Relaxed structures from a DFT study of Mg on Pd's site at the 1/2⟨110⟩ edge dislocation in Pd (Fm-3m)

They can include metastable forms and reference structures, such as a clean host or a free molecule. Learned potentials proposed many of the starting structures, and made any amorphous part.

The defect in the perfect supercell (MgPd287), relaxed in PBEsol with the first 48 atoms held:
288
Lattice="21.9351 0 0 10.9675 20.1486 0 0 0 9.4982" pbc="T T T"
Pd 5.484 6.716 0
Pd 8.226 6.716 0
Pd 10.968 6.716 0
Pd 13.709 6.716 0
Pd 9.597 2.239 0.792
Pd 17.822 8.955 0.792
Pd 20.564 8.955 0.792
Pd 23.306 8.955 0.792
Pd 20.564 15.671 0.792
Pd 8.226 4.478 1.583
Pd 10.968 4.478 1.583
Pd 19.193 11.194 1.583
Pd 21.935 11.194 1.583
Pd 9.597 0 2.375
Pd 6.855 6.716 2.375
Pd 9.597 6.716 2.375
Pd 12.339 6.716 2.375
Pd 20.564 13.432 2.375
Pd 16.451 8.955 3.166
Pd 19.193 8.955 3.166
Pd 21.935 8.955 3.166
Pd 24.677 8.955 3.166
Pd 9.597 4.478 3.958
Pd 20.564 11.194 3.958
Pd 5.484 6.716 4.749
Pd 8.226 6.716 4.749
Pd 10.968 6.716 4.749
Pd 13.709 6.716 4.749
Pd 9.597 2.239 5.541
Pd 17.822 8.955 5.541
Pd 20.564 8.955 5.541
Pd 23.306 8.955 5.541
Pd 20.564 15.671 5.541
Pd 8.226 4.478 6.332
Pd 10.968 4.478 6.332
Pd 19.193 11.194 6.332
Pd 21.935 11.194 6.332
Pd 9.597 0 7.124
Pd 6.855 6.716 7.124
Pd 9.597 6.716 7.124
Pd 12.339 6.716 7.124
Pd 20.564 13.432 7.124
Pd 16.451 8.955 7.915
Pd 19.193 8.955 7.915
Pd 21.935 8.955 7.915
Pd 24.677 8.955 7.915
Pd 9.597 4.478 8.707
Pd 20.564 11.194 8.707
Pd 5.486 0.001 0
Pd 8.227 0.001 0.001
Pd 10.967 0.001 0.001
Pd 13.709 0.001 -0.001
Pd 16.451 6.718 -0.001
Pd 24.677 6.717 -0.001
Pd 8.226 13.436 0.001
Pd 10.967 13.436 0.001
Pd 13.709 13.432 0.001
Pd 16.451 13.432 0
Pd 19.193 13.432 0
Pd 21.935 13.432 0
Pd 24.677 13.433 0
Pd 27.42 13.433 0
Pd 1.377 2.248 0.792
Pd 4.114 2.239 0.791
Pd 6.855 2.239 0.792
Pd 12.339 2.239 0.791
Pd 15.08 2.239 0.791
Pd 17.818 2.249 0.792
Pd 20.565 2.236 0.789
Pd 6.855 8.955 0.792
Pd 9.597 8.955 0.792
Pd 12.338 8.955 0.793
Pd 15.08 8.956 0.792
Pd 26.048 8.956 0.792
Pd 9.596 15.675 0.791
Pd 12.336 15.674 0.79
Pd 15.081 15.671 0.791
Pd 17.823 15.671 0.792
Pd 23.305 15.671 0.791
Pd 26.047 15.672 0.79
Pd 28.793 15.675 0.79
Pd 2.744 4.482 1.584
Pd 5.485 4.478 1.583
Pd 13.709 4.478 1.583
Pd 16.449 4.482 1.583
Pd 19.194 4.479 1.58
Pd 21.936 4.479 1.58
Pd 8.225 11.193 1.585
Pd 10.967 11.193 1.585
Pd 13.709 11.194 1.584
Pd 16.451 11.194 1.583
Pd 24.677 11.194 1.583
Pd 27.419 11.194 1.584
Pd 10.966 17.911 1.578
Pd 13.711 17.909 1.577
Pd 16.454 17.91 1.583
Pd 19.195 17.91 1.584
Pd 21.934 17.91 1.584
Pd 24.675 17.91 1.582
Pd 27.42 17.91 1.577
Pd 30.164 17.911 1.577
Pd 1.37 0 2.37
Pd 4.112 -0.001 2.372
Pd 6.855 0 2.375
Pd 12.34 0 2.375
Pd 15.084 -0.001 2.371
Pd 17.826 0 2.369
Pd 4.113 6.717 2.375
Pd 15.08 6.717 2.374
Pd 17.822 6.718 2.374
Pd 20.564 6.717 2.373
Pd 23.306 6.718 2.374
Pd 9.597 13.425 2.383
Pd 12.337 13.433 2.376
Pd 15.079 13.433 2.375
Pd 17.822 13.433 2.375
Pd 23.306 13.433 2.375
Pd 26.049 13.433 2.374
Pd 28.791 13.433 2.376
Pd 31.533 20.145 2.371
Pd 2.743 2.239 3.166
Pd 5.484 2.238 3.166
Pd 8.226 2.239 3.166
Pd 10.968 2.239 3.166
Pd 13.711 2.239 3.166
Pd 16.452 2.24 3.165
Pd 19.194 2.239 3.162
Pd 21.936 2.239 3.162
Pd 5.484 8.955 3.166
Pd 8.225 8.954 3.167
Pd 10.968 8.954 3.167
Pd 13.709 8.955 3.166
Pd 10.969 15.673 3.164
Pd 13.71 15.671 3.166
Pd 16.451 15.671 3.167
Pd 19.193 15.671 3.167
Pd 21.935 15.671 3.166
Pd 24.677 15.672 3.166
Pd 27.418 15.671 3.165
Pd 30.161 15.674 3.164
Pd 4.114 4.478 3.958
Pd 6.855 4.477 3.958
Pd 12.339 4.477 3.958
Pd 15.08 4.478 3.958
Pd 17.823 4.479 3.955
Pd 20.565 4.482 3.952
Pd 23.306 4.479 3.956
Pd 6.855 11.193 3.959
Pd 9.597 11.19 3.962
Pd 12.339 11.193 3.959
Pd 15.081 11.193 3.957
Pd 17.823 11.194 3.957
Pd 23.306 11.194 3.957
Pd 26.047 11.194 3.957
Pd 12.351 17.91 3.957
Pd 15.084 17.91 3.958
Pd 17.823 17.91 3.958
Pd 20.565 17.91 3.958
Pd 23.306 17.91 3.957
Pd 26.046 17.91 3.956
Pd 28.778 17.91 3.956
Pd 31.532 17.91 3.956
Pd 2.743 0 4.749
Pd 5.484 0 4.749
Pd 8.226 0 4.749
Pd 10.969 0 4.749
Pd 13.711 0 4.748
Pd 16.452 0 4.748
Pd 19.194 -0.002 4.749
Pd 16.451 6.717 4.749
Pd 19.193 6.718 4.748
Pd 21.935 6.718 4.748
Pd 24.677 6.717 4.749
Pd 13.71 13.432 4.749
Pd 16.451 13.433 4.749
Pd 19.193 13.433 4.749
Pd 21.935 13.433 4.749
Pd 24.677 13.433 4.749
Pd 27.418 13.432 4.749
Pd 10.969 20.146 4.749
Pd 8.225 13.433 4.752
Pd 10.968 13.432 4.752
Pd 1.371 2.238 5.538
Pd 4.113 2.238 5.541
Pd 6.855 2.239 5.541
Pd 12.34 2.239 5.54
Pd 15.082 2.238 5.54
Pd 17.824 2.239 5.538
Pd 20.565 2.247 5.53
Pd 6.855 8.953 5.541
Pd 9.597 8.954 5.542
Pd 12.339 8.953 5.541
Pd 15.081 8.954 5.54
Pd 26.048 8.954 5.54
Pd 9.597 15.675 5.542
Pd 12.336 15.671 5.544
Pd 15.078 15.672 5.543
Pd 17.822 15.671 5.541
Pd 23.307 15.671 5.54
Pd 26.05 15.673 5.542
Pd 28.792 15.672 5.543
Pd 2.742 4.477 6.331
Pd 5.484 4.477 6.332
Pd 13.71 4.477 6.332
Pd 16.452 4.477 6.331
Pd 19.194 4.478 6.33
Pd 21.936 4.478 6.33
Pd 8.226 11.192 6.334
Pd 10.968 11.192 6.334
Pd 13.712 11.189 6.331
Pd 16.452 11.193 6.332
Pd 24.676 11.194 6.332
Pd 27.416 11.19 6.331
Pd 10.966 17.909 6.335
Pd 13.71 17.911 6.337
Pd 16.454 17.91 6.332
Pd 19.195 17.91 6.332
Pd 21.934 17.91 6.332
Pd 24.675 17.91 6.332
Pd 27.419 17.911 6.337
Pd 30.163 17.91 6.334
Pd 4.115 0 7.124
Pd 6.857 0 7.124
Pd 12.338 0 7.123
Pd 15.081 0 7.123
Pd 4.113 6.716 7.123
Pd 15.081 6.716 7.123
Pd 17.823 6.716 7.123
Pd 20.564 6.716 7.123
Pd 23.306 6.716 7.123
Pd 9.597 13.436 7.125
Pd 12.344 13.423 7.122
Pd 15.081 13.432 7.124
Pd 17.822 13.432 7.124
Pd 23.306 13.432 7.123
Pd 26.047 13.432 7.124
Pd 28.784 13.424 7.122
Pd 12.337 20.146 7.124
Pd 28.794 20.146 7.123
Pd 31.533 20.146 7.122
Pd 2.742 2.239 7.914
Pd 5.484 2.239 7.915
Pd 8.226 2.239 7.915
Pd 10.968 2.239 7.915
Pd 13.71 2.239 7.915
Pd 16.453 2.239 7.913
Pd 19.194 2.235 7.912
Pd 21.936 2.235 7.912
Pd 5.484 8.954 7.916
Pd 8.226 8.955 7.917
Pd 10.967 8.955 7.917
Pd 13.71 8.954 7.916
Pd 10.966 15.674 7.916
Pd 13.708 15.671 7.918
Pd 16.453 15.67 7.915
Pd 19.194 15.67 7.915
Pd 21.934 15.67 7.915
Pd 24.675 15.671 7.915
Pd 27.421 15.672 7.917
Pd 30.163 15.674 7.916
Pd 4.113 4.478 8.707
Pd 6.855 4.478 8.707
Pd 12.339 4.477 8.706
Pd 15.081 4.478 8.706
Pd 17.823 4.479 8.704
Pd 20.564 4.475 8.704
Pd 23.306 4.479 8.705
Pd 6.855 11.193 8.708
Pd 9.597 11.197 8.709
Pd 12.339 11.192 8.708
Pd 15.08 11.194 8.707
Pd 17.822 11.193 8.707
Pd 23.306 11.194 8.707
Pd 26.048 11.194 8.707
Pd 12.336 17.909 8.706
Pd 15.093 17.91 8.706
Pd 17.829 17.91 8.707
Pd 20.565 17.91 8.707
Pd 23.3 17.91 8.706
Pd 26.036 17.91 8.706
Pd 28.794 17.911 8.705
Mg 31.532 17.91 8.705
Pd 2.741 -0.001 9.495
Pd 16.455 0 9.494
Pd 19.193 6.716 9.497
Pd 21.935 6.716 9.497
Pd 10.966 20.146 9.495
Pd 30.164 20.146 9.496
